Relaxed structures: P4/nmm ZrSiS(001) on P4/mmm FePt(100)

3 cells of ZrSiS(001) on 4 of FePt(100), with [100] along [001]; the film is strained by +4.7% and +2.6% in the plane and −2.1% along its normal. The learned potential PET-MAD placed the film on the substrate, for up to three pairs of terminations. DFT then relaxed up to 6 Å on each side of the interface, with the rest of the substrate held and the rest of the film rigid, and the same atoms of each slab alone.

The interface (20 Fe, 20 Pt, 12 S, 12 Si and 12 Zr atoms), relaxed in r2SCAN+rVV10:
76
Lattice="0 3.7091 0 -10.9088 0 0 0 0 43.2" pbc="T T F"
Pt -9.545 1.855 7.556
Pt -6.818 1.855 7.556
Pt -4.091 1.855 7.556
Pt -1.364 1.855 7.556
Fe -8.182 0 8.919
Fe -5.454 0 8.919
Fe -2.727 0 8.919
Fe 0 0 8.919
Pt -9.545 1.855 10.283
Pt -6.818 1.855 10.283
Pt -4.091 1.855 10.283
Pt -1.364 1.855 10.283
Fe -8.182 0 11.647
Fe -5.454 0 11.647
Fe -2.727 0 11.647
Fe 0 0 11.647
Pt -9.545 1.855 13.01
Pt -6.818 1.855 13.01
Pt -4.091 1.855 13.01
Pt -1.364 1.855 13.01
Fe -8.182 0 14.374
Fe -5.454 0 14.374
Fe -2.727 0 14.374
Fe 0 0 14.374
Pt -9.546 1.855 15.704
Pt -6.817 1.855 15.704
Pt -4.09 1.855 15.729
Pt -1.365 1.855 15.73
Fe -8.182 0.001 17.034
Fe -10.889 0 17.06
Fe -5.475 0 17.06
Fe -2.728 0.001 17.058
Pt -9.516 1.856 18.444
Pt -6.848 1.856 18.445
Pt -4.108 1.856 18.487
Pt -1.35 1.856 18.491
Fe -10.867 0.001 19.578
Fe -5.495 0.002 19.581
Fe -2.733 0 19.596
Fe -8.183 3.703 19.855
S -9.955 0.018 21.707
S -6.419 0.018 21.706
S -2.733 0.02 21.851
Zr -4.56 1.876 22.636
Zr -0.905 1.876 22.635
Zr -8.187 1.877 22.652
Si -8.187 0.021 24.765
Si -4.56 0.021 24.756
Si -0.905 0.021 24.756
Si -10.003 1.876 24.761
Si -6.371 1.876 24.761
Si -2.733 1.876 24.759
Zr -10.005 0.022 26.92
Zr -6.369 0.022 26.92
Zr -2.733 0.022 26.92
S -8.187 1.875 27.757
S -4.551 1.875 27.757
S -0.915 1.875 27.757
S -10.006 0.021 29.703
S -6.369 0.021 29.703
S -2.733 0.021 29.703
Zr -8.187 1.875 30.54
Zr -4.551 1.875 30.54
Zr -0.915 1.875 30.54
Si -8.19 0.021 32.671
Si -4.553 0.021 32.671
Si -0.917 0.021 32.671
Si -10.008 1.878 32.679
Si -6.372 1.878 32.679
Si -2.735 1.878 32.679
Zr -10.006 0.024 34.81
Zr -6.37 0.024 34.81
Zr -2.733 0.024 34.81
S -8.187 1.879 35.697
S -4.551 1.879 35.697
S -0.915 1.879 35.697

The strained slab of P4/nmm ZrSiS(001) alone (12 S, 12 Si and 12 Zr atoms), relaxed in r2SCAN+rVV10:
36
Lattice="0 3.7091 0 -10.9088 0 0 0 0 28" pbc="T T F"
S -10.009 0.038 6.977
S -6.373 0.038 6.977
S -2.736 0.038 6.977
Zr -8.191 1.893 7.886
Zr -4.555 1.893 7.886
Zr -0.918 1.893 7.886
Si -8.191 0.038 10.03
Si -4.555 0.038 10.03
Si -0.918 0.038 10.03
Si -10.009 1.892 10.03
Si -6.373 1.892 10.03
Si -2.736 1.892 10.03
Zr -10.009 0.038 12.196
Zr -6.373 0.038 12.196
Zr -2.736 0.038 12.196
S -8.191 1.891 13.034
S -4.555 1.891 13.034
S -0.918 1.891 13.034
S -10.009 0.037 14.979
S -6.373 0.037 14.979
S -2.737 0.037 14.979
Zr -8.191 1.891 15.816
Zr -4.555 1.891 15.816
Zr -0.919 1.891 15.816
Si -8.194 0.037 17.947
Si -4.557 0.037 17.947
Si -0.921 0.037 17.947
Si -10.012 1.894 17.956
Si -6.375 1.894 17.956
Si -2.739 1.894 17.956
Zr -10.01 0.04 20.086
Zr -6.373 0.04 20.086
Zr -2.737 0.04 20.086
S -8.191 1.895 20.973
S -4.555 1.895 20.973
S -0.919 1.895 20.973

The interface (20 Fe, 20 Pt, 12 S, 12 Si and 12 Zr atoms), relaxed in r2SCAN+rVV10:
76
Lattice="0 3.7091 0 -10.9088 0 0 0 0 43.2" pbc="T T F"
Fe -8.182 0 7.534
Fe -5.454 0 7.534
Fe -2.727 0 7.534
Fe 0 0 7.534
Pt -9.545 1.855 8.898
Pt -6.818 1.855 8.898
Pt -4.091 1.855 8.898
Pt -1.364 1.855 8.898
Fe -8.182 0 10.261
Fe -5.454 0 10.261
Fe -2.727 0 10.261
Fe 0 0 10.261
Pt -9.545 1.855 11.625
Pt -6.818 1.855 11.625
Pt -4.091 1.855 11.625
Pt -1.364 1.855 11.625
Fe -8.182 0 12.989
Fe -5.454 0 12.989
Fe -2.727 0 12.989
Fe 0 0 12.989
Pt -9.545 1.855 14.352
Pt -6.818 1.855 14.352
Pt -4.091 1.855 14.352
Pt -1.364 1.855 14.352
Fe -8.182 0.01 15.679
Fe -5.444 0.005 15.679
Fe -2.727 0 15.683
Fe -0.01 0.005 15.679
Pt -4.086 1.845 17.075
Pt -1.368 1.845 17.074
Pt -9.552 1.878 17.058
Pt -6.811 1.878 17.058
Fe -10.873 0.029 18.444
Fe -8.181 0.047 18.422
Fe -5.491 0.03 18.444
Fe -2.727 0.024 18.47
Pt -9.532 1.879 19.792
Pt -6.831 1.879 19.792
Pt -4.114 1.915 19.766
Pt -1.34 1.915 19.766
S -8.183 2.693 21.708
S -4.507 2.803 21.86
S -0.95 2.803 21.86
Zr -10.004 0.971 22.61
Zr -6.361 0.971 22.61
Zr -2.728 1.003 22.644
Si -8.183 0.941 24.759
Si -4.556 0.951 24.779
Si -0.901 0.951 24.778
Si -9.994 2.807 24.77
Si -6.372 2.807 24.77
Si -2.728 2.82 24.793
Zr -8.183 2.803 26.944
Zr -4.547 2.803 26.944
Zr -0.91 2.803 26.944
S -10.001 0.947 27.782
S -6.365 0.947 27.782
S -2.729 0.947 27.782
S -8.183 2.802 29.727
S -4.547 2.802 29.727
S -0.911 2.802 29.727
Zr -10.001 0.947 30.564
Zr -6.365 0.947 30.564
Zr -2.729 0.947 30.564
Si -8.186 0.95 32.704
Si -4.549 0.95 32.704
Si -0.913 0.95 32.704
Si -10.004 2.802 32.695
Si -6.367 2.802 32.695
Si -2.731 2.802 32.695
Zr -8.183 2.805 34.834
Zr -4.547 2.805 34.834
Zr -0.911 2.805 34.834
S -10.001 0.951 35.721
S -6.365 0.951 35.721
S -2.729 0.951 35.721
